Relaxed surfaces of BGa7Ni21 (R-3)

Miller indices refer to the conventional cell with roughly a = 13.3 Å, c = 6.2 Å. A slab's termination, or an adsorbate's site, needn't be the most stable one. Unless it was free, the lattice is the bulk crystal's, which may come from another functional.

A (4-3-11) slab (3 B, 21 Ga and 63 Ni atoms, net moment 17.8 μB), relaxed in r2SCAN with the first 45 atoms held:
87
Lattice="8.7396 0 0 -1.4503 12.7786 0 0 0 22.5702" pbc="T T F"
Ni 1.641 0.478 5.989
Ni 8.086 1.645 6.148
Ga 1.486 2.876 6.111
Ni 3.729 1.663 6.213
Ni 5.9 2.815 6.308
Ni 3.661 4.011 6.459
Ni 8.052 4.042 6.462
Ga 5.849 5.275 6.482
B 7.225 12.674 6.581
Ni 1.469 5.234 6.692
Ni 3.64 6.443 6.865
Ni -0.696 6.464 6.882
Ga 1.477 7.685 6.928
Ni 5.85 7.678 7.079
Ni -0.69 8.89 7.293
Ni 3.667 8.872 7.285
Ga 5.854 10.119 7.357
Ni 1.472 10.078 7.482
Ni -0.686 11.32 7.631
Ni 3.69 11.326 7.685
Ga 1.561 12.533 7.786
Ni 5.801 12.557 7.831
Ni 5.138 1.03 8.011
Ni 0.748 1.081 8.121
Ni 2.881 2.304 8.263
Ga 7.281 2.299 8.284
Ni 5.053 3.51 8.368
Ni 0.742 3.578 8.44
Ga 2.888 4.819 8.638
Ni 7.37 4.828 8.586
Ni 5.063 6.136 8.793
Ni 0.737 6.075 8.854
Ni 2.906 7.304 9.039
Ga 7.296 7.329 9.047
Ni 0.718 8.559 9.248
Ni 5.107 8.552 9.239
Ga 2.922 9.788 9.427
Ni 7.277 9.793 9.473
B 5.83 4.645 9.659
Ni 0.735 11.035 9.659
Ni 5.104 11.035 9.659
Ni 2.932 12.277 9.845
Ga 7.287 12.281 9.891
Ni 2.202 0.732 10.07
Ni 6.552 0.739 10.078
Ga 4.376 1.947 10.261
Ni 0.029 1.987 10.281
Ni 2.182 3.21 10.463
Ni 6.606 3.167 10.545
Ga 0.024 4.469 10.664
Ni 4.294 4.456 10.719
Ni 2.177 5.732 10.865
Ni 6.612 5.787 10.929
Ni 0.019 6.982 11.066
Ga 4.368 6.977 11.066
Ni 2.152 8.17 11.21
Ni 6.544 8.236 11.27
Ni 4.422 9.471 11.428
Ga -0.012 9.47 11.451
Ni 2.173 10.757 11.624
Ni 6.541 10.702 11.657
Ga 4.375 11.988 11.848
Ni 0.025 11.96 11.857
Ni 8.038 0.437 12.035
Ni 3.609 0.432 12.125
Ni 5.813 1.718 12.339
Ga 1.488 1.717 12.375
Ni 3.651 2.901 12.46
Ni 8.027 2.893 12.555
Ni 1.479 4.182 12.622
B 2.904 9.266 12.597
Ga 5.832 4.153 12.834
Ni 3.631 5.367 12.843
Ni 8.043 5.397 12.837
Ni 5.846 6.621 13.044
Ga 1.449 6.597 13.208
Ni -0.779 7.86 13.211
Ni 3.704 7.748 13.333
Ni 1.294 9.078 13.525
Ga 5.829 9.08 13.609
Ni -0.776 10.368 13.613
Ni 3.727 10.473 13.754
Ni 5.851 11.602 13.808
Ga 1.453 11.561 13.927
Ni -0.759 12.771 13.947
Ni 5.094 0.084 14.002
Ga 7.267 1.209 14.197

A (4-3-11) slab (3 B, 21 Ga and 63 Ni atoms, net moment 17.8 μB), relaxed in r2SCAN with the first 44 atoms held:
87
Lattice="8.7396 0 0 -1.4503 12.7786 0 0 0 22.5702" pbc="T T F"
Ga 7.264 1.219 5.871
Ni 0.69 0.003 6.117
Ni 5.095 0.086 6.069
Ga 1.455 11.572 6.132
Ni 5.851 11.61 6.243
Ni 3.728 10.474 6.323
Ga 5.838 9.085 6.447
Ni -0.764 10.375 6.424
Ni 1.314 9.085 6.541
Ni 3.705 7.762 6.737
Ni -0.769 7.861 6.83
Ga 1.452 6.599 6.853
Ni 5.849 6.625 7.008
Ga 5.831 4.154 7.231
Ni 3.632 5.373 7.212
Ni 8.042 5.398 7.214
Ni 1.479 4.181 7.433
Ni 8.02 2.9 7.521
B 2.913 9.276 7.499
Ni 3.648 2.907 7.6
Ga 1.484 1.722 7.698
Ni 5.811 1.721 7.733
Ni 3.609 0.443 7.942
Ni 8.035 0.443 8.03
Ni 0.022 11.971 8.205
Ga 4.378 11.989 8.221
Ni 6.567 10.72 8.37
Ni 2.153 10.781 8.431
Ga -0.022 9.464 8.586
Ni 4.46 9.473 8.638
Ni 6.571 8.223 8.784
Ni 2.143 8.155 8.855
Ni 0.005 6.968 8.988
Ga 4.375 6.968 8.988
Ni 6.606 5.781 9.121
Ni 2.178 5.713 9.193
Ni 4.289 4.463 9.339
Ga 0.031 4.472 9.39
Ni 6.596 3.155 9.546
Ni 2.183 3.216 9.606
Ni 0.013 1.987 9.792
Ga 4.364 1.962 9.799
Ni 2.202 0.732 10
Ni 6.552 0.739 9.992
Ni 2.919 12.296 10.217
Ga 7.29 12.272 10.214
B 5.828 4.64 10.404
Ni 0.725 11.05 10.414
Ni 5.127 11.049 10.413
Ga 2.92 9.796 10.586
Ni 7.278 9.816 10.606
Ni 0.72 8.553 10.81
Ni 5.114 8.572 10.808
Ni 2.895 7.309 11.026
Ga 7.287 7.332 10.973
Ni 0.745 6.098 11.195
Ni 5.056 6.132 11.258
Ga 2.887 4.807 11.389
Ni 7.365 4.852 11.459
Ni 0.729 3.554 11.629
Ni 5.039 3.487 11.664
Ni 2.872 2.296 11.807
Ga 7.276 2.3 11.782
Ni 0.745 1.077 11.954
Ni 5.135 1.022 12.062
Ga 1.56 12.531 12.294
Ni 5.798 12.56 12.255
Ni 3.685 11.319 12.36
Ni -0.682 11.321 12.462
Ni 1.48 10.072 12.564
Ga 5.853 10.121 12.715
Ni -0.689 8.887 12.759
Ni 3.667 8.875 12.753
Ni 5.852 7.679 12.961
Ga 1.478 7.688 13.135
Ni 3.638 6.444 13.184
Ni -0.696 6.473 13.159
Ni 1.471 5.237 13.346
B 7.224 12.68 13.506
Ni 3.66 4.017 13.58
Ni 8.047 4.053 13.588
Ga 5.846 5.28 13.566
Ni 5.894 2.826 13.742
Ni 3.729 1.672 13.857
Ni 8.084 1.657 13.92
Ga 1.484 2.89 13.957
Ni 1.64 0.494 14.088

A (4-3-11) slab with H2O added as an adsorbate (3 B, 21 Ga, 2 H, 63 Ni and 1 O atoms, net moment 17.4 μB), relaxed in r2SCAN with the first 44 atoms held:
90
Lattice="8.7396 0 0 -1.4503 12.7786 0 0 0 22.5702" pbc="T T F"
Ga 7.264 1.219 5.871
Ni 0.69 0.003 6.117
Ni 5.095 0.086 6.069
Ga 1.455 11.572 6.132
Ni 5.851 11.61 6.243
Ni 3.728 10.474 6.323
Ga 5.838 9.085 6.447
Ni -0.764 10.375 6.424
Ni 1.314 9.085 6.541
Ni 3.705 7.762 6.737
Ni -0.769 7.861 6.83
Ga 1.452 6.599 6.853
Ni 5.849 6.625 7.008
Ga 5.831 4.154 7.231
Ni 3.632 5.373 7.212
Ni 8.042 5.398 7.214
Ni 1.479 4.181 7.433
Ni 8.02 2.9 7.521
B 2.913 9.276 7.499
Ni 3.648 2.907 7.6
Ga 1.484 1.722 7.698
Ni 5.811 1.721 7.733
Ni 3.609 0.443 7.942
Ni 8.035 0.443 8.03
Ni 0.022 11.971 8.205
Ga 4.378 11.989 8.221
Ni 6.567 10.72 8.37
Ni 2.153 10.781 8.431
Ga -0.022 9.464 8.586
Ni 4.46 9.473 8.638
Ni 6.571 8.223 8.784
Ni 2.143 8.155 8.855
Ni 0.005 6.968 8.988
Ga 4.375 6.968 8.988
Ni 6.606 5.781 9.121
Ni 2.178 5.713 9.193
Ni 4.289 4.463 9.339
Ga 0.031 4.472 9.39
Ni 6.596 3.155 9.546
Ni 2.183 3.216 9.606
Ni 0.013 1.987 9.792
Ga 4.364 1.962 9.799
Ni 2.202 0.732 10
Ni 6.552 0.739 9.992
Ni 2.918 12.299 10.21
Ga 7.287 12.271 10.216
B 5.83 4.642 10.404
Ni 0.723 11.048 10.413
Ni 5.128 11.053 10.413
Ga 2.917 9.794 10.584
Ni 7.277 9.817 10.606
Ni 0.719 8.552 10.811
Ni 5.113 8.575 10.808
Ni 2.895 7.307 11.026
Ga 7.288 7.334 10.973
Ni 0.748 6.097 11.195
Ni 5.06 6.136 11.256
Ga 2.889 4.797 11.389
Ni 7.369 4.851 11.462
Ni 0.735 3.551 11.629
Ni 5.029 3.49 11.651
Ga 7.277 2.303 11.775
Ni 0.739 1.077 11.944
Ni 2.881 2.278 11.859
Ni 5.125 1.033 12.054
Ni 3.678 11.316 12.349
Ga 1.554 12.536 12.279
Ni 5.783 12.569 12.27
Ni -0.692 11.332 12.464
Ni 1.478 10.081 12.565
Ga 5.846 10.129 12.715
Ni -0.689 8.897 12.758
Ni 3.662 8.878 12.755
Ni 5.856 7.69 12.96
Ga 1.483 7.696 13.135
Ni 3.648 6.445 13.182
Ni -0.687 6.485 13.156
Ni 1.486 5.246 13.344
B 7.215 12.697 13.513
Ni 3.682 4.01 13.576
Ni 8.075 4.076 13.589
Ga 5.855 5.3 13.57
Ni 5.94 2.876 13.717
Ni 8.094 1.683 13.915
Ga 1.519 2.894 13.943
Ni 3.81 1.617 13.95
Ni 1.633 0.507 14.065
H 5.652 0.65 15.21
H 3.078 12.385 15.223
O 4.708 0.537 15.424

A (4-3-11) slab with H2O added as an adsorbate (3 B, 21 Ga, 2 H, 63 Ni and 1 O atoms, net moment 17.5 μB), relaxed in r2SCAN with the first 45 atoms held:
90
Lattice="8.7396 0 0 -1.4503 12.7786 0 0 0 22.5702" pbc="T T F"
Ni 1.641 0.478 5.989
Ni 8.086 1.645 6.148
Ga 1.486 2.876 6.111
Ni 3.729 1.663 6.213
Ni 5.9 2.815 6.308
Ni 3.661 4.011 6.459
Ni 8.052 4.042 6.462
Ga 5.849 5.275 6.482
B 7.225 12.674 6.581
Ni 1.469 5.234 6.692
Ni 3.64 6.443 6.865
Ni -0.696 6.464 6.882
Ga 1.477 7.685 6.928
Ni 5.85 7.678 7.079
Ni -0.69 8.89 7.293
Ni 3.667 8.872 7.285
Ga 5.854 10.119 7.357
Ni 1.472 10.078 7.482
Ni -0.686 11.32 7.631
Ni 3.69 11.326 7.685
Ga 1.561 12.533 7.786
Ni 5.801 12.557 7.831
Ni 5.138 1.03 8.011
Ni 0.748 1.081 8.121
Ni 2.881 2.304 8.263
Ga 7.281 2.299 8.284
Ni 5.053 3.51 8.368
Ni 0.742 3.578 8.44
Ga 2.888 4.819 8.638
Ni 7.37 4.828 8.586
Ni 5.063 6.136 8.793
Ni 0.737 6.075 8.854
Ni 2.906 7.304 9.039
Ga 7.296 7.329 9.047
Ni 0.718 8.559 9.248
Ni 5.107 8.552 9.239
Ga 2.922 9.788 9.427
Ni 7.277 9.793 9.473
B 5.83 4.645 9.659
Ni 0.735 11.035 9.659
Ni 5.104 11.035 9.659
Ni 2.932 12.277 9.845
Ga 7.287 12.281 9.891
Ni 2.202 0.732 10.07
Ni 6.552 0.739 10.078
Ga 4.374 1.947 10.256
Ni 0.025 1.983 10.283
Ni 2.18 3.21 10.46
Ni 6.604 3.165 10.542
Ga 0.021 4.466 10.664
Ni 4.293 4.453 10.719
Ni 2.176 5.729 10.863
Ni 6.612 5.784 10.931
Ni 0.018 6.98 11.066
Ga 4.366 6.972 11.065
Ni 2.151 8.167 11.21
Ni 6.544 8.231 11.269
Ga -0.013 9.471 11.45
Ni 4.423 9.465 11.428
Ni 2.173 10.751 11.619
Ni 6.543 10.696 11.655
Ga 4.382 11.981 11.842
Ni 0.013 11.966 11.884
Ni 3.609 0.425 12.115
Ni 8.052 0.422 12.053
Ni 5.803 1.711 12.326
Ga 1.48 1.704 12.359
Ni 3.643 2.891 12.456
Ni 8.02 2.891 12.556
Ni 1.474 4.17 12.62
B 2.904 9.263 12.599
Ga 5.828 4.147 12.834
Ni 3.628 5.357 12.843
Ni 8.042 5.394 12.839
Ni 5.843 6.616 13.044
Ga 1.449 6.586 13.204
Ni -0.783 7.861 13.211
Ni 3.701 7.74 13.331
Ni 1.291 9.07 13.519
Ga 5.832 9.077 13.608
Ni -0.775 10.388 13.609
Ni 3.747 10.464 13.75
Ni 5.878 11.603 13.799
Ga 1.465 11.538 13.897
Ni 5.085 0.072 13.984
Ni 0.742 0.085 14.06
Ga 7.235 1.206 14.181
H 2.491 1.17 15.567
H 1.225 2.04 15.626
O 1.532 1.126 15.686

A (4-3-11) slab with H2O added as an adsorbate (3 B, 21 Ga, 2 H, 63 Ni and 1 O atoms, net moment 17.8 μB), relaxed in r2SCAN with the first 45 atoms held:
90
Lattice="8.7396 0 0 -1.4503 12.7786 0 0 0 22.5702" pbc="T T F"
Ni 1.641 0.478 5.989
Ni 8.086 1.645 6.148
Ga 1.486 2.876 6.111
Ni 3.729 1.663 6.213
Ni 5.9 2.815 6.308
Ni 3.661 4.011 6.459
Ni 8.052 4.042 6.462
Ga 5.849 5.275 6.482
B 7.225 12.674 6.581
Ni 1.469 5.234 6.692
Ni 3.64 6.443 6.865
Ni -0.696 6.464 6.882
Ga 1.477 7.685 6.928
Ni 5.85 7.678 7.079
Ni -0.69 8.89 7.293
Ni 3.667 8.872 7.285
Ga 5.854 10.119 7.357
Ni 1.472 10.078 7.482
Ni -0.686 11.32 7.631
Ni 3.69 11.326 7.685
Ga 1.561 12.533 7.786
Ni 5.801 12.557 7.831
Ni 5.138 1.03 8.011
Ni 0.748 1.081 8.121
Ni 2.881 2.304 8.263
Ga 7.281 2.299 8.284
Ni 5.053 3.51 8.368
Ni 0.742 3.578 8.44
Ga 2.888 4.819 8.638
Ni 7.37 4.828 8.586
Ni 5.063 6.136 8.793
Ni 0.737 6.075 8.854
Ni 2.906 7.304 9.039
Ga 7.296 7.329 9.047
Ni 0.718 8.559 9.248
Ni 5.107 8.552 9.239
Ga 2.922 9.788 9.427
Ni 7.277 9.793 9.473
B 5.83 4.645 9.659
Ni 0.735 11.035 9.659
Ni 5.104 11.035 9.659
Ni 2.932 12.277 9.845
Ga 7.287 12.281 9.891
Ni 2.202 0.732 10.07
Ni 6.552 0.739 10.078
Ga 4.372 1.947 10.253
Ni 0.029 1.983 10.284
Ni 2.179 3.207 10.463
Ni 6.607 3.166 10.54
Ga 0.022 4.468 10.663
Ni 4.293 4.45 10.72
Ni 2.175 5.727 10.864
Ni 6.611 5.786 10.93
Ni 0.018 6.981 11.066
Ga 4.366 6.973 11.065
Ni 2.151 8.165 11.209
Ni 6.543 8.234 11.269
Ga -0.012 9.474 11.449
Ni 4.424 9.469 11.431
Ni 2.174 10.75 11.61
Ni 6.545 10.703 11.659
Ga 4.382 11.987 11.844
Ni 0.013 11.971 11.89
Ni 3.609 0.424 12.113
Ni 8.061 0.428 12.061
Ni 5.798 1.714 12.315
Ga 1.481 1.7 12.381
Ni 3.64 2.891 12.457
Ni 8.02 2.893 12.551
Ni 1.473 4.169 12.62
B 2.901 9.262 12.595
Ga 5.827 4.148 12.832
Ni 3.626 5.358 12.843
Ni 8.039 5.394 12.835
Ni 5.841 6.615 13.043
Ga 1.447 6.586 13.205
Ni -0.783 7.855 13.21
Ni 3.699 7.74 13.331
Ni 1.291 9.062 13.521
Ga 5.827 9.072 13.61
Ni -0.781 10.355 13.613
Ni 3.738 10.459 13.754
Ni 5.846 11.598 13.806
Ga 1.478 11.528 13.878
Ni 5.082 0.073 13.994
Ni 0.71 0.007 14.072
Ga 7.214 1.221 14.167
O 0.915 0.105 16.126
H -0.006 12.131 16.419
H -1.418 12.74 16.49

A (4-3-11) slab with NH3 added as an adsorbate (3 B, 21 Ga, 3 H, 1 N and 63 Ni atoms, net moment 17.4 μB), relaxed in r2SCAN with the first 44 atoms held:
91
Lattice="8.7396 0 0 -1.4503 12.7786 0 0 0 22.5702" pbc="T T F"
Ga 7.264 1.219 5.871
Ni 0.69 0.003 6.117
Ni 5.095 0.086 6.069
Ga 1.455 11.572 6.132
Ni 5.851 11.61 6.243
Ni 3.728 10.474 6.323
Ga 5.838 9.085 6.447
Ni -0.764 10.375 6.424
Ni 1.314 9.085 6.541
Ni 3.705 7.762 6.737
Ni -0.769 7.861 6.83
Ga 1.452 6.599 6.853
Ni 5.849 6.625 7.008
Ga 5.831 4.154 7.231
Ni 3.632 5.373 7.212
Ni 8.042 5.398 7.214
Ni 1.479 4.181 7.433
Ni 8.02 2.9 7.521
B 2.913 9.276 7.499
Ni 3.648 2.907 7.6
Ga 1.484 1.722 7.698
Ni 5.811 1.721 7.733
Ni 3.609 0.443 7.942
Ni 8.035 0.443 8.03
Ni 0.022 11.971 8.205
Ga 4.378 11.989 8.221
Ni 6.567 10.72 8.37
Ni 2.153 10.781 8.431
Ga -0.022 9.464 8.586
Ni 4.46 9.473 8.638
Ni 6.571 8.223 8.784
Ni 2.143 8.155 8.855
Ni 0.005 6.968 8.988
Ga 4.375 6.968 8.988
Ni 6.606 5.781 9.121
Ni 2.178 5.713 9.193
Ni 4.289 4.463 9.339
Ga 0.031 4.472 9.39
Ni 6.596 3.155 9.546
Ni 2.183 3.216 9.606
Ni 0.013 1.987 9.792
Ga 4.364 1.962 9.799
Ni 2.202 0.732 10
Ni 6.552 0.739 9.992
Ni 2.919 12.298 10.212
Ga 7.288 12.271 10.216
B 5.83 4.642 10.405
Ni 0.724 11.05 10.414
Ni 5.128 11.052 10.414
Ga 2.918 9.794 10.585
Ni 7.279 9.818 10.607
Ni 0.72 8.553 10.811
Ni 5.114 8.574 10.807
Ni 2.896 7.305 11.025
Ga 7.288 7.334 10.973
Ni 0.749 6.097 11.195
Ni 5.061 6.135 11.256
Ga 2.889 4.794 11.39
Ni 7.369 4.854 11.459
Ni 5.029 3.487 11.65
Ni 0.734 3.551 11.629
Ga 7.275 2.304 11.774
Ni 0.738 1.078 11.941
Ni 2.882 2.277 11.861
Ni 5.128 1.03 12.06
Ga 1.559 12.543 12.282
Ni 5.788 12.568 12.267
Ni 3.681 11.318 12.352
Ni -0.687 11.332 12.467
Ni 1.479 10.081 12.562
Ga 5.851 10.126 12.713
Ni -0.687 8.895 12.759
Ni 3.665 8.876 12.753
Ni 5.858 7.686 12.96
Ga 1.484 7.695 13.134
Ni 3.648 6.441 13.182
Ni -0.687 6.484 13.157
Ni 1.485 5.244 13.345
B 7.216 12.696 13.515
Ni 3.68 4.007 13.579
Ni 8.071 4.074 13.588
Ga 5.855 5.292 13.568
Ni 5.935 2.866 13.717
Ni 8.101 1.686 13.911
Ga 1.518 2.895 13.945
Ni 3.789 1.613 13.967
Ni 1.632 0.51 14.062
H 5.523 0.487 15.313
N 4.577 0.761 15.576
H 2.64 12.7 15.872
H 4.646 1.384 16.373

A (4-3-11) slab with NH3 added as an adsorbate (3 B, 21 Ga, 3 H, 1 N and 63 Ni atoms, net moment 17.5 μB), relaxed in r2SCAN with the first 45 atoms held:
91
Lattice="8.7396 0 0 -1.4503 12.7786 0 0 0 22.5702" pbc="T T F"
Ni 1.641 0.478 5.989
Ni 8.086 1.645 6.148
Ga 1.486 2.876 6.111
Ni 3.729 1.663 6.213
Ni 5.9 2.815 6.308
Ni 3.661 4.011 6.459
Ni 8.052 4.042 6.462
Ga 5.849 5.275 6.482
B 7.225 12.674 6.581
Ni 1.469 5.234 6.692
Ni 3.64 6.443 6.865
Ni -0.696 6.464 6.882
Ga 1.477 7.685 6.928
Ni 5.85 7.678 7.079
Ni -0.69 8.89 7.293
Ni 3.667 8.872 7.285
Ga 5.854 10.119 7.357
Ni 1.472 10.078 7.482
Ni -0.686 11.32 7.631
Ni 3.69 11.326 7.685
Ga 1.561 12.533 7.786
Ni 5.801 12.557 7.831
Ni 5.138 1.03 8.011
Ni 0.748 1.081 8.121
Ni 2.881 2.304 8.263
Ga 7.281 2.299 8.284
Ni 5.053 3.51 8.368
Ni 0.742 3.578 8.44
Ga 2.888 4.819 8.638
Ni 7.37 4.828 8.586
Ni 5.063 6.136 8.793
Ni 0.737 6.075 8.854
Ni 2.906 7.304 9.039
Ga 7.296 7.329 9.047
Ni 0.718 8.559 9.248
Ni 5.107 8.552 9.239
Ga 2.922 9.788 9.427
Ni 7.277 9.793 9.473
B 5.83 4.645 9.659
Ni 0.735 11.035 9.659
Ni 5.104 11.035 9.659
Ni 2.932 12.277 9.845
Ga 7.287 12.281 9.891
Ni 2.202 0.732 10.07
Ni 6.552 0.739 10.078
Ga 4.374 1.947 10.255
Ni 0.029 1.982 10.286
Ni 2.179 3.207 10.464
Ni 6.606 3.166 10.541
Ga 0.022 4.467 10.664
Ni 4.292 4.452 10.719
Ni 2.175 5.728 10.864
Ni 6.612 5.785 10.931
Ni 0.018 6.982 11.066
Ga 4.366 6.973 11.065
Ni 2.151 8.166 11.209
Ni 6.544 8.233 11.269
Ni 4.423 9.468 11.43
Ga -0.013 9.476 11.451
Ni 2.173 10.752 11.613
Ni 6.544 10.699 11.659
Ga 4.386 11.984 11.844
Ni 0.008 11.969 11.885
Ni 3.608 0.424 12.111
Ni 8.063 0.421 12.057
Ni 5.803 1.712 12.319
Ga 1.485 1.704 12.385
Ni 3.645 2.894 12.456
Ni 8.021 2.892 12.553
Ni 1.475 4.173 12.621
B 2.902 9.264 12.597
Ga 5.83 4.149 12.832
Ni 3.629 5.359 12.843
Ni 8.041 5.397 12.838
Ni 5.842 6.617 13.044
Ga 1.449 6.59 13.204
Ni -0.783 7.862 13.211
Ni 3.699 7.741 13.331
Ni 1.291 9.07 13.521
Ga 5.828 9.075 13.611
Ni -0.779 10.378 13.614
Ni 3.739 10.463 13.753
Ni 5.865 11.594 13.806
Ga 1.464 11.539 13.88
Ni 5.085 0.071 13.986
Ni 0.752 0.085 14.08
Ga 7.231 1.201 14.167
N 1.241 0.641 15.957
H 2.236 0.569 16.138
H 0.969 1.603 16.13
H 0.761 0.059 16.635
